Relaxed surfaces of ZnO9Bi2V2 (Cmc21)

Miller indices refer to the conventional cell with roughly a = 25.1 Å, b = 5.3 Å, c = 5.3 Å. A slab's termination, or an adsorbate's site, needn't be the most stable one. Unless it was free, the lattice is the bulk crystal's, which may come from another functional.

A (100) slab (4 Bi, 18 O, 4 V and 2 Zn atoms), relaxed in r2SCAN+rVV10:
28
Lattice="5.1292 0 0 0 5.1753 0 0 0 26.9608" pbc="T T F"
O 5.097 1.263 7.273
O 2.533 3.913 7.273
V 5.116 1.326 8.824
V 2.551 3.849 8.824
O 1.333 2.563 9.343
O 3.898 2.612 9.343
O 1.35 0.006 9.449
O 3.915 5.17 9.449
Bi 2.444 1.165 11.162
Bi 5.009 4.011 11.162
O 0.29 0.937 11.743
O 2.855 4.238 11.743
Zn 4.87 1.604 13.48
O 2.881 1.66 13.48
O 0.316 3.515 13.48
Zn 2.305 3.572 13.48
O 0.29 0.937 15.218
O 2.855 4.238 15.218
Bi 2.444 1.165 15.798
Bi 5.009 4.011 15.798
O 1.35 0.006 17.512
O 3.915 5.17 17.512
O 1.333 2.563 17.617
O 3.898 2.612 17.617
V 5.116 1.326 18.136
V 2.551 3.849 18.136
O 5.097 1.263 19.688
O 2.533 3.913 19.688

A (100) slab (8 Bi, 36 O, 8 V and 4 Zn atoms), relaxed in r2SCAN+rVV10 with the first 32 atoms held:
56
Lattice="5.1292 0 0 0 5.1753 0 0 0 40.287" pbc="T T F"
Zn 4.871 1.603 13.48
O 2.881 1.66 13.48
O 0.317 3.516 13.48
Zn 2.306 3.572 13.48
O 0.289 0.939 15.22
O 2.853 4.236 15.22
Bi 2.446 1.166 15.798
Bi 5.01 4.01 15.798
O 1.349 0.005 17.507
O 3.914 5.171 17.507
O 1.333 2.563 17.614
O 3.898 2.612 17.614
V 5.116 1.325 18.128
V 2.551 3.851 18.128
O 5.098 1.254 19.681
O 2.533 3.921 19.681
O 2.533 1.333 20.606
O 5.098 3.842 20.606
V 2.551 1.263 22.159
V 5.116 3.912 22.159
O 3.898 0.024 22.673
O 1.333 5.151 22.673
O 1.349 2.592 22.78
O 3.914 2.583 22.78
Bi 5.01 1.422 24.489
Bi 2.446 3.753 24.489
O 2.853 1.649 25.067
O 0.289 3.527 25.067
O 0.317 0.928 26.807
Zn 2.306 0.984 26.807
O 2.881 4.247 26.807
Zn 4.871 4.191 26.807
O 5.097 1.263 7.273
O 2.533 3.913 7.273
V 5.116 1.326 8.824
V 2.551 3.849 8.824
O 1.333 2.563 9.343
O 3.898 2.612 9.343
O 1.35 0.006 9.449
O 3.915 5.17 9.449
Bi 2.444 1.165 11.162
Bi 5.009 4.011 11.162
O 0.29 0.937 11.743
O 2.855 4.238 11.743
O 2.855 1.65 28.544
O 0.29 3.525 28.544
Bi 5.009 1.423 29.125
Bi 2.444 3.752 29.125
O 1.35 2.593 30.838
O 3.915 2.582 30.838
O 3.898 0.025 30.944
O 1.333 5.151 30.944
V 2.551 1.262 31.463
V 5.116 3.913 31.463
O 2.533 1.325 33.014
O 5.097 3.85 33.014
